Relaxed structures from a DFT study of these cases:
- an O vacancy with added N near the interface of orthorhombic Hf0.5Zr0.5O2(100) on amorphous SiO2
- an O vacancy near the interface of orthorhombic Hf0.5Zr0.5O2(100) on amorphous SiO2

They can include metastable forms and reference structures, such as a clean host or a free molecule. Learned potentials proposed many of the starting structures, and made any amorphous part.

A periodic cell (Hf25NO173Si37Zr25, charge +4, net moment 1 μB), relaxed in HSE06:
261
Lattice="11.3069 0 0 0.0483 11.343 0 0 0 25.8547" pbc="T T T"
O 8.622 5.866 -0.002
O 9.658 7.959 0.014
O 11.186 10.236 0.028
O 6.736 1.032 0.16
O 2.853 5.958 0.189
O 4.926 7.621 0.249
O 9.296 1.848 0.273
O 7.238 8.806 0.269
O 4.878 4.076 0.414
O 0.282 6.718 0.354
O 2.431 10.878 0.354
Hf 1.067 4.89 0.832
Zr 2.432 1.783 0.894
Zr 9.1 4.078 0.919
Hf 3.533 9.244 1.015
Zr 11.277 8.568 1.161
Zr 6.818 10.661 1.25
Hf 5.926 2.736 1.347
Zr 4.642 5.794 1.262
Hf 10.465 0.568 1.4
Hf 8.217 7.374 1.402
O 4.248 1.572 1.781
O 10.899 3.695 1.833
O 8.781 10.704 1.761
O 6.568 6.184 1.89
O 1.831 8.435 1.899
O 7.694 3.309 2.431
O 2.028 3.397 2.408
O 5.343 10.088 2.436
O 0.924 1.076 2.45
O 8.876 5.593 2.608
O 9.906 7.912 2.559
O 6.495 1.008 2.749
O 3.266 5.592 2.69
O 4.135 7.95 2.705
O 11.034 10.204 2.69
O 5.307 3.995 3.018
O 0.72 6.134 2.984
O 7.488 8.65 3.005
O 3.013 10.742 3.048
O 9.801 1.604 3.101
Zr 4.596 0.489 3.587
Zr 0.269 2.827 3.559
Zr 7.048 5.1 3.622
Zr 2.389 7.301 3.578
Zr 9.256 9.682 3.681
Hf 7.968 1.797 3.988
Hf 3.431 4.056 3.976
Hf 10.303 6.288 3.986
Hf 5.638 8.586 3.967
Hf 1.258 10.867 3.962
O 3.509 1.97 4.481
O 10.356 4.23 4.531
O 5.851 6.528 4.519
O 1.284 8.79 4.554
O 8.13 11.095 4.565
O 0.527 1.271 5.04
O 7.33 3.548 5.064
O 2.769 5.804 5.127
O 9.584 8.089 5.061
O 5.074 10.341 5.066
O 1.68 3.546 5.216
O 8.471 5.824 5.253
O 10.714 10.372 5.295
O 6.217 1.287 5.351
O 3.99 8.066 5.371
O 4.715 4.261 5.703
O 0.181 6.536 5.742
O 6.989 8.837 5.718
O 2.485 11.081 5.738
O 9.192 2.017 5.774
Zr 2.302 1.782 6.229
Zr 9.146 4.075 6.239
Zr 4.602 6.301 6.247
Zr 0.058 8.628 6.23
Zr 6.898 10.88 6.264
Hf 10.371 0.614 6.601
Hf 5.916 2.888 6.601
Hf 1.379 5.134 6.593
Hf 8.145 7.436 6.571
Hf 3.666 9.687 6.622
O 4.154 1.806 7.189
O 10.957 4.003 7.193
O 6.427 6.317 7.197
O 1.879 8.638 7.219
O 8.685 10.857 7.26
O 0.822 1.14 7.636
O 7.661 3.469 7.73
O 3.138 5.678 7.69
O 9.884 7.982 7.67
O 5.428 10.267 7.709
O 1.999 3.402 7.901
O 8.816 5.709 7.873
O 11.03 10.21 7.898
O 6.546 1.206 7.996
O 4.218 8.044 8.061
O 9.79 1.803 8.447
O 5.305 4.047 8.383
O 0.751 6.309 8.364
O 7.537 8.6 8.409
O 3.074 10.871 8.368
Zr 4.722 0.711 8.849
Zr 2.365 7.497 8.847
Zr 0.184 2.908 8.878
Zr 7.022 5.235 8.863
Zr 9.261 9.721 8.932
Hf 3.476 4.086 9.186
Hf 10.211 6.461 9.196
Hf 1.217 10.832 9.164
Hf 7.964 1.979 9.314
Hf 5.731 8.768 9.285
O 3.579 2.065 9.902
O 10.432 4.423 9.897
O 5.863 6.694 9.852
O 1.337 8.815 9.94
O 8.357 11.334 10.066
O 0.564 1.258 10.191
O 2.783 5.87 10.25
O 9.663 8.123 10.272
O 5.136 10.587 10.341
O 7.396 3.747 10.423
O 8.413 5.986 10.44
O 10.759 10.361 10.502
O 6.245 1.547 10.623
O 1.671 3.597 10.575
O 4.097 8.283 10.875
O 2.415 11.124 10.922
O 4.693 4.313 10.984
O 6.992 9.089 11.009
O 9.238 2.261 11.207
O 0.157 6.612 11.169
Zr 4.532 6.322 11.332
Zr 2.294 1.707 11.435
Zr 9.152 4.339 11.511
Hf 10.269 0.589 11.642
Zr 6.883 11.14 11.592
Hf 1.39 5.233 11.737
Zr 11.253 8.623 11.749
Hf 7.936 7.526 11.858
Hf 3.767 10.016 11.879
Hf 6.078 3.138 12.082
O 6.128 6.213 12.519
O 1.922 9.097 12.491
O 0.471 1.644 12.638
O 11.041 4.207 12.645
O 9.318 8.725 12.627
O 3.655 0.894 12.808
O 8.572 11.196 12.805
O 2.873 6.16 12.887
O 8.846 5.909 12.976
O 5.441 10.471 13.048
O 6.254 1.372 13.108
O 10.874 10.524 13.142
O 7.735 3.787 13.22
O 2.017 3.521 13.291
Si 0.427 3.007 13.486
O 4.621 3.417 13.464
Si 9.393 10.015 13.621
O 7.079 8.119 13.673
Si 4.982 0.58 13.755
O 0.086 7.896 13.774
N 2.098 9.355 13.811
O 3.278 9.786 14.002
Si 6.153 6.904 14.053
Si 8.164 5.062 14.218
Si 3.331 3.539 14.385
Si 3.224 6.385 14.511
O 4.633 7.171 14.503
O 11.158 2.774 14.904
O 6.85 5.732 14.905
Si 1.087 8.345 14.912
O 8.942 9.73 15.105
O 3.272 4.933 15.161
O 2.113 7.178 15.316
O 4.838 0.72 15.35
O 2.915 2.347 15.376
O 9.206 4.965 15.423
O 0.266 0.359 15.987
Si 11.047 1.857 16.242
O 0.87 9.215 16.218
Si 4.127 1.832 16.351
O 9.537 7.465 16.372
O 5.033 3.178 16.476
O 9.478 1.729 16.552
Si 8.958 8.985 16.573
Si 9.534 5.876 16.761
Si 0.199 10.455 17.032
O 7.463 3.176 17.248
O 10.917 5.219 17.285
O 7.506 9.02 17.3
O 0.527 2.705 17.355
O 10.018 9.905 17.381
Si 5.997 3.632 17.715
O 3.667 1.372 17.819
Si 8.658 2.287 17.834
O 8.514 5.672 17.956
O 6.013 5.199 18.125
Si 11.099 3.881 18.213
O 0.862 11.006 18.39
O 8.051 1.055 18.651
O 9.685 3.221 18.674
Si 6.946 8.902 18.859
O 5.532 2.74 18.966
Si 7.279 5.844 18.962
O 5.351 9.022 19.184
Si 4.243 1.832 19.304
O 7.259 7.399 19.325
O 0.699 4.226 19.461
O 1.254 6.833 19.735
O 7.742 10.008 19.716
Si 8.433 0.086 19.888
Si 0.277 10.819 19.913
O 10.065 11.278 19.939
O 4.707 0.522 20.09
O 0.391 9.245 20.136
O 3.277 2.648 20.324
O 7.457 5.035 20.34
Si 1.182 5.382 20.447
O 2.987 8.746 20.421
Si 1.482 8.179 20.609
Si 4.595 8.773 20.621
O 1.001 0.311 21.049
O 2.664 5.084 20.97
O 8.005 0.814 21.242
O 5.102 4.275 21.18
Si 3.584 3.854 21.4
O 5.081 7.42 21.368
Si 6.604 4.578 21.638
Si 4.683 0.153 21.674
O 0.191 5.455 21.727
O 5.029 9.921 21.679
O 7.274 3.227 22.196
O 1.081 7.878 22.153
O 3.253 0.42 22.323
Si 7.253 1.631 22.377
Si 1.671 0.578 22.484
O 5.751 1.048 22.489
O 6.492 5.741 22.768
Si 0.435 6.572 22.868
Si 5.435 6.966 22.879
O 3.375 3.572 22.989
O 1.358 2.05 23.096
O 1.229 10.867 23.638
O 4.089 6.599 23.696
O 10.374 6.748 23.701
O 8.071 1.372 23.762
O 6.142 8.158 23.754
O 1.575 6.149 23.927
Si 2.48 2.761 24.058
Si 2.816 6.879 24.673
O 3.276 1.667 24.936
O 2.641 8.408 25.184
Si 5.866 8.631 25.246
Si 1.132 11.06 25.218
Si 7.923 1.867 25.255
Si 10.153 6.409 25.271
O 1.851 3.513 25.422
O 10.641 4.744 25.486
O 7.432 3.364 25.649
O 5.198 10.057 25.651
O 0.587 1.178 25.773

A periodic cell (Hf25NO173Si37Zr25, charge +3), relaxed in HSE06:
261
Lattice="11.3069 0 0 0.0483 11.343 0 0 0 25.8547" pbc="T T T"
O 9.672 7.985 0.019
O 11.187 10.259 0.045
O 2.871 6.001 0.148
O 6.729 1.073 0.166
O 4.955 7.647 0.221
O 9.296 1.891 0.293
O 0.324 6.773 0.324
O 7.258 8.848 0.264
O 4.885 4.127 0.411
O 2.437 10.909 0.375
Zr 2.411 1.82 0.936
Zr 9.108 4.119 0.93
Hf 1.086 4.958 0.896
Hf 3.546 9.263 0.992
Zr 11.277 8.592 1.184
Hf 5.912 2.78 1.349
Zr 4.635 5.842 1.268
Zr 6.809 10.696 1.255
Hf 10.453 0.595 1.413
Hf 8.213 7.398 1.394
O 4.233 1.626 1.808
O 10.901 3.725 1.843
O 8.769 10.742 1.759
O 6.569 6.21 1.887
O 1.848 8.468 1.881
O 7.677 3.34 2.434
O 2.011 3.404 2.444
O 5.319 10.114 2.425
O 0.908 1.094 2.459
O 3.206 5.598 2.646
O 8.87 5.613 2.598
O 4.153 7.931 2.647
O 9.888 7.939 2.558
O 6.477 1.033 2.738
O 11.018 10.231 2.684
O 0.696 6.168 2.948
O 5.286 4.043 3.016
O 7.471 8.68 2.985
O 9.78 1.629 3.102
O 3.006 10.776 3.07
Zr 4.587 0.527 3.598
Zr 0.245 2.845 3.58
Zr 7.037 5.122 3.627
Zr 2.404 7.335 3.575
Zr 9.237 9.711 3.682
Hf 5.626 8.609 3.946
Hf 7.94 1.824 3.988
Hf 3.415 4.081 3.984
Hf 10.29 6.309 3.986
Hf 1.244 10.885 3.966
O 3.508 1.996 4.508
O 10.341 4.255 4.535
O 5.833 6.556 4.512
O 1.235 8.802 4.51
O 8.081 11.116 4.546
O 0.506 1.282 5.037
O 9.552 8.105 5.046
O 7.292 3.566 5.064
O 2.742 5.816 5.094
O 5.059 10.36 5.066
O 1.662 3.545 5.215
O 8.45 5.835 5.239
O 6.158 1.317 5.329
O 3.92 8.096 5.255
O 10.679 10.389 5.257
O 9.157 2.035 5.747
O 4.683 4.28 5.716
O 0.161 6.548 5.718
O 6.946 8.846 5.703
O 2.469 11.091 5.745
Zr 9.098 4.082 6.249
Zr 4.567 6.354 6.233
Zr 11.335 8.647 6.21
Zr 2.299 1.79 6.256
Zr 6.845 10.919 6.255
Hf 10.355 0.639 6.575
Hf 5.856 2.898 6.632
Hf 1.321 5.112 6.575
Hf 8.1 7.443 6.558
Hf 3.668 9.687 6.604
O 1.896 8.612 7.136
O 10.9 3.999 7.185
O 6.405 6.285 7.19
O 8.661 10.852 7.188
O 4.109 1.845 7.281
O 0.8 1.129 7.603
O 3.086 5.655 7.634
O 9.85 7.986 7.631
O 7.609 3.483 7.747
O 5.419 10.257 7.734
O 4.308 7.952 7.841
O 11.026 10.211 7.815
O 6.516 1.186 7.941
O 1.916 3.386 7.898
O 8.782 5.708 7.87
O 0.703 6.284 8.316
O 9.737 1.791 8.388
O 5.262 4.062 8.428
O 7.508 8.582 8.373
O 3.069 10.823 8.382
Zr 2.405 7.411 8.692
Zr 9.194 9.77 8.839
Zr 0.115 2.875 8.9
Zr 6.966 5.259 8.883
Zr 4.753 0.64 8.961
Hf 1.212 10.845 9.107
Hf 3.419 3.933 9.207
Hf 10.191 6.456 9.151
Hf 7.884 1.983 9.324
Hf 5.717 8.767 9.307
O 1.201 8.775 9.75
O 10.468 4.485 9.916
O 8.261 0.01 9.988
O 3.462 1.912 9.954
O 5.873 6.697 9.985
O 0.59 1.22 10.106
O 2.691 5.732 10.184
O 3.735 8.143 10.171
O 9.665 8.17 10.222
O 10.666 10.408 10.322
O 8.429 6.019 10.426
O 5.043 10.462 10.406
O 6.171 1.482 10.538
O 7.292 3.785 10.476
O 1.577 3.489 10.575
O 9.252 2.308 11.024
O 4.489 4.183 11.006
O 7.08 9.095 10.966
O 2.178 10.921 11.129
O 0.167 6.688 11.192
Zr 4.367 6.264 11.329
Zr 11.288 8.752 11.36
Zr 2.133 1.599 11.472
Zr 9.089 4.319 11.484
N 3.214 8.109 11.49
Hf 9.979 0.501 11.604
Hf 1.287 5.171 11.667
Zr 6.798 11.121 11.652
Hf 8.065 7.554 11.836
Hf 5.946 3.349 12.218
O 4.408 8.177 12.274
Hf 3.552 10.075 12.41
O 0.212 1.575 12.583
O 10.965 4.189 12.648
O 5.814 5.512 12.642
O 8.483 11.269 12.619
O 9.607 8.368 12.769
O 8.794 5.844 12.95
O 2.714 5.931 12.938
O 10.952 10.344 12.875
O 3.518 0.841 12.966
O 6.143 1.493 13.062
O 1.904 3.271 13.255
O 7.851 3.668 13.268
O 5.386 10.561 13.263
Si 0.278 2.92 13.443
O 6.827 7.733 13.386
O 4.467 3.333 13.639
Si 4.953 0.725 13.838
Si 10.176 9.356 13.941
O 2.472 9.569 13.936
Si 6.038 6.482 13.977
Si 8.259 4.96 14.234
Si 3.101 3.437 14.445
Si 3.094 6.241 14.539
O 0.132 8.55 14.544
O 4.614 6.743 14.654
O 11.085 2.752 14.901
O 6.948 5.582 14.948
Si 1.637 8.803 15.089
O 9.101 9.623 15.098
O 2.832 4.814 15.218
O 2.188 7.307 15.27
O 4.859 0.838 15.441
O 9.336 4.951 15.415
O 2.8 2.275 15.512
O 0.295 0.37 15.97
Si 11.02 1.845 16.241
Si 4.078 1.889 16.446
O 9.576 7.41 16.45
O 1.601 9.55 16.51
O 9.46 1.689 16.584
O 4.938 3.264 16.59
Si 9.156 8.973 16.621
Si 9.587 5.83 16.79
Si 0.477 10.551 17.111
O 7.424 3.121 17.289
O 10.373 9.773 17.335
O 0.506 2.688 17.355
O 10.954 5.196 17.363
O 7.732 9.136 17.39
Si 5.983 3.643 17.778
O 3.663 1.396 17.917
Si 8.646 2.252 17.864
O 8.525 5.577 17.945
O 6.031 5.208 18.189
Si 11.103 3.839 18.254
O 0.898 11.294 18.472
O 8.079 1.005 18.693
O 9.68 3.184 18.704
Si 7.068 8.918 18.893
Si 7.331 5.833 18.978
O 5.55 2.756 19.05
O 5.459 9.023 19.182
O 7.377 7.397 19.299
Si 4.26 1.85 19.385
O 0.706 4.179 19.511
O 1.269 6.821 19.708
O 7.792 9.993 19.849
Si 0.337 10.899 19.95
Si 8.472 0.081 19.958
O 0.557 9.317 19.999
O 10.096 11.236 20.019
O 4.723 0.526 20.146
O 3.309 2.66 20.425
O 7.494 5.053 20.378
Si 1.181 5.381 20.449
O 3.076 8.671 20.394
Si 1.538 8.184 20.548
Si 4.678 8.758 20.604
O 2.657 5.1 21.002
O 1.021 0.355 21.127
O 5.109 4.349 21.225
O 8.051 0.858 21.282
O 5.199 7.418 21.349
Si 3.602 3.9 21.462
Si 4.707 0.137 21.721
Si 6.626 4.606 21.67
O 0.178 5.5 21.714
O 5.049 9.906 21.689
O 1.044 7.942 22.078
O 7.258 3.238 22.227
O 3.288 0.406 22.39
Si 7.271 1.645 22.415
Si 1.711 0.611 22.549
O 5.788 1.02 22.535
O 6.548 5.76 22.811
Si 0.439 6.636 22.836
Si 5.496 6.992 22.881
O 1.409 2.09 23.144
O 3.403 3.638 23.056
O 4.125 6.648 23.662
O 10.393 6.792 23.697
O 6.191 8.197 23.746
O 1.239 10.894 23.676
O 8.098 1.401 23.792
O 1.609 6.23 23.861
Si 2.51 2.815 24.12
Si 2.847 6.924 24.638
O 3.303 1.716 24.989
O 2.684 8.454 25.148
Si 5.894 8.668 25.236
Si 7.925 1.907 25.279
Si 10.179 6.447 25.271
Si 1.134 11.087 25.253
O 1.859 3.555 25.479
O 10.668 4.794 25.517
O 5.216 10.091 25.635
O 7.435 3.405 25.656
O 0.584 1.207 25.788
O 8.636 5.898 25.839

A periodic cell (Hf25NO173Si37Zr25, charge +2, net moment 1 μB), relaxed in HSE06:
261
Lattice="11.3069 0 0 0.0483 11.343 0 0 0 25.8547" pbc="T T T"
O 9.682 7.965 0.021
O 11.205 10.239 0.041
O 6.747 1.041 0.18
O 2.876 5.972 0.18
O 4.954 7.622 0.239
O 9.309 1.873 0.305
O 0.328 6.75 0.341
O 7.263 8.823 0.266
O 4.888 4.1 0.432
O 2.45 10.893 0.368
Zr 2.422 1.807 0.934
Hf 1.084 4.931 0.912
Zr 9.11 4.104 0.956
Hf 3.55 9.252 1.024
Zr 11.286 8.578 1.193
Zr 4.648 5.815 1.298
Zr 6.827 10.667 1.28
Hf 10.468 0.58 1.433
Hf 5.922 2.756 1.376
Hf 8.225 7.379 1.409
O 4.242 1.591 1.797
O 8.789 10.725 1.767
O 10.906 3.703 1.857
O 6.585 6.185 1.89
O 1.849 8.449 1.899
O 2.022 3.398 2.438
O 5.324 10.094 2.432
O 0.926 1.082 2.47
O 7.693 3.316 2.451
O 8.886 5.598 2.605
O 9.903 7.92 2.568
O 3.234 5.586 2.69
O 4.15 7.924 2.668
O 11.031 10.215 2.702
O 6.486 1.015 2.76
O 5.298 4.014 3.029
O 0.715 6.143 2.966
O 7.482 8.675 2.981
O 9.798 1.61 3.121
O 3.008 10.749 3.076
Zr 4.592 0.502 3.615
Zr 0.26 2.835 3.605
Zr 2.412 7.318 3.604
Zr 7.051 5.104 3.653
Zr 9.258 9.686 3.714
Hf 7.958 1.801 4.023
Hf 3.426 4.066 4.017
Hf 10.307 6.29 4.012
Hf 5.637 8.589 3.967
Hf 1.25 10.872 3.993
O 3.507 1.978 4.499
O 10.351 4.231 4.544
O 5.83 6.533 4.497
O 1.258 8.788 4.537
O 8.105 11.093 4.56
O 0.515 1.277 5.061
O 7.309 3.547 5.076
O 2.753 5.811 5.139
O 9.572 8.086 5.061
O 5.061 10.343 5.065
O 1.678 3.546 5.242
O 8.47 5.816 5.232
O 3.945 8.078 5.29
O 10.707 10.374 5.299
O 6.194 1.286 5.354
O 4.687 4.259 5.727
O 0.175 6.526 5.746
O 6.964 8.826 5.692
O 9.181 2.014 5.786
O 2.457 11.082 5.761
Zr 2.299 1.792 6.281
Zr 9.12 4.074 6.283
Zr 4.568 6.336 6.273
Zr 0.066 8.622 6.264
Zr 6.856 10.882 6.281
Hf 10.376 0.622 6.627
Hf 5.864 2.877 6.648
Hf 1.367 5.13 6.648
Hf 8.12 7.417 6.574
Hf 3.642 9.674 6.622
O 6.421 6.244 7.13
O 4.132 1.741 7.22
O 10.946 3.984 7.21
O 1.896 8.589 7.189
O 8.67 10.854 7.222
O 0.827 1.136 7.655
O 7.624 3.441 7.725
O 3.138 5.666 7.713
O 9.875 7.962 7.651
O 5.4 10.25 7.715
O 8.783 5.686 7.846
O 1.994 3.398 7.939
O 4.25 7.99 7.894
O 11.024 10.212 7.87
O 6.523 1.163 7.988
O 7.505 8.575 8.335
O 5.25 3.974 8.424
O 0.756 6.278 8.37
O 3.064 10.812 8.418
O 9.777 1.771 8.476
Zr 4.72 0.663 8.937
Zr 0.196 2.889 8.943
Zr 6.938 5.225 8.887
Zr 2.462 7.452 8.888
Zr 9.205 9.72 8.872
Hf 10.212 6.402 9.173
Hf 1.218 10.795 9.185
Hf 7.926 1.952 9.319
Hf 3.425 4.072 9.326
Hf 5.68 8.721 9.27
O 5.727 6.661 9.704
O 1.213 8.77 9.774
O 10.349 4.356 9.875
O 3.518 1.979 9.981
O 8.302 11.301 10.03
O 0.541 1.191 10.205
O 9.607 8.122 10.218
O 2.726 5.846 10.272
O 7.329 3.707 10.405
O 8.412 5.944 10.379
O 10.686 10.341 10.41
O 5.082 10.493 10.397
O 6.166 1.481 10.573
O 1.622 3.532 10.629
O 3.872 8.242 10.58
O 7.019 9.025 10.903
O 4.674 4.338 11.036
O 11.334 6.598 11.111
O 2.277 10.892 11.128
O 9.097 2.188 11.255
Zr 4.462 6.435 11.435
Zr 2.236 1.567 11.527
Zr 9.057 4.29 11.523
Zr 11.304 8.676 11.532
Hf 10.176 0.529 11.608
Zr 6.78 11.054 11.569
Hf 8.138 7.533 11.727
Hf 1.244 5.242 11.854
Hf 5.949 3.096 12.066
O 6.378 6.372 12.168
Hf 3.685 9.723 12.196
O 10.899 3.989 12.522
N 1.884 8.479 12.457
O 0.359 1.511 12.659
O 8.528 10.926 12.708
O 3.007 5.872 12.818
O 9.633 8.425 12.784
O 3.649 0.862 12.855
O 8.811 5.867 12.962
O 10.853 10.475 13.04
O 6.239 1.313 13.076
O 4.657 7.805 13.127
O 5.434 10.421 13.12
O 7.474 3.882 13.202
O 1.953 3.27 13.277
Si 0.329 2.908 13.456
O 4.561 3.353 13.533
O 7.29 8.32 13.492
Si 6.118 7.273 13.573
O 1.122 8.532 13.559
Si 9.427 9.846 13.571
Si 4.974 0.541 13.779
O 0.858 5.795 13.827
Si 7.847 5.217 14.132
O 3.125 9.929 14.175
Si 2.344 6.064 14.348
Si 3.227 3.46 14.392
O 6.516 6.073 14.618
O 11.048 2.745 14.891
Si 2.178 8.916 14.924
O 9.07 9.728 15.114
O 2.995 4.844 15.171
O 2.686 7.404 15.172
O 4.914 0.739 15.386
O 2.912 2.276 15.443
O 8.735 5.015 15.45
O 0.311 0.361 15.957
Si 11.024 1.827 16.224
O 1.424 9.407 16.238
O 9.521 7.407 16.308
Si 4.168 1.833 16.368
O 5.032 3.209 16.521
O 9.471 1.643 16.605
Si 9.123 8.962 16.558
Si 9.414 5.832 16.689
Si 0.453 10.464 17.001
O 10.803 5.082 17.061
O 0.512 2.67 17.341
O 7.467 3.152 17.288
O 10.349 9.721 17.303
O 7.718 9.098 17.386
Si 6.011 3.652 17.739
O 3.737 1.364 17.852
Si 8.656 2.251 17.862
O 8.593 5.693 18.048
Si 11.061 3.873 18.13
O 6.068 5.224 18.133
O 0.988 11.085 18.395
O 8.028 1.045 18.712
O 9.69 3.192 18.687
Si 7.064 8.933 18.899
O 5.546 2.796 19.02
Si 7.318 5.859 18.995
O 5.455 9.076 19.199
Si 4.28 1.849 19.331
O 0.657 4.349 19.343
O 7.305 7.416 19.356
O 1.303 6.892 19.71
O 7.835 10.005 19.828
Si 8.497 0.104 19.937
Si 0.356 10.883 19.891
O 10.134 11.326 19.872
O 4.761 0.547 20.125
O 0.471 9.31 20.124
O 3.294 2.641 20.357
O 7.457 5.049 20.375
Si 1.178 5.429 20.39
O 3.058 8.764 20.409
Si 1.539 8.224 20.601
Si 4.667 8.799 20.617
O 2.645 5.069 20.919
O 1.034 0.36 21.07
O 5.09 4.304 21.228
O 8.116 0.835 21.305
Si 3.571 3.869 21.418
O 5.143 7.441 21.363
Si 4.719 0.168 21.704
Si 6.602 4.588 21.667
O 0.2 5.509 21.68
O 5.063 9.937 21.7
O 1.108 7.912 22.134
O 7.279 3.234 22.21
O 3.288 0.443 22.348
Si 7.304 1.642 22.412
Si 1.702 0.607 22.515
O 5.811 1.036 22.514
O 6.515 5.755 22.793
Si 0.465 6.599 22.851
Si 5.465 6.989 22.886
O 3.346 3.618 23.009
O 1.371 2.074 23.123
O 4.109 6.623 23.677
O 10.411 6.753 23.702
O 1.254 10.89 23.657
O 8.108 1.404 23.802
O 6.17 8.182 23.755
O 1.615 6.169 23.888
Si 2.476 2.8 24.102
Si 2.841 6.893 24.671
O 3.281 1.702 24.96
O 2.675 8.424 25.171
Si 1.147 11.073 25.244
Si 7.934 1.887 25.3
Si 10.186 6.423 25.283
Si 5.889 8.645 25.255
O 1.849 3.542 25.467
O 10.67 4.771 25.53
O 7.438 3.383 25.677
O 5.216 10.068 25.652
O 0.594 1.189 25.79
O 8.642 5.879 25.846
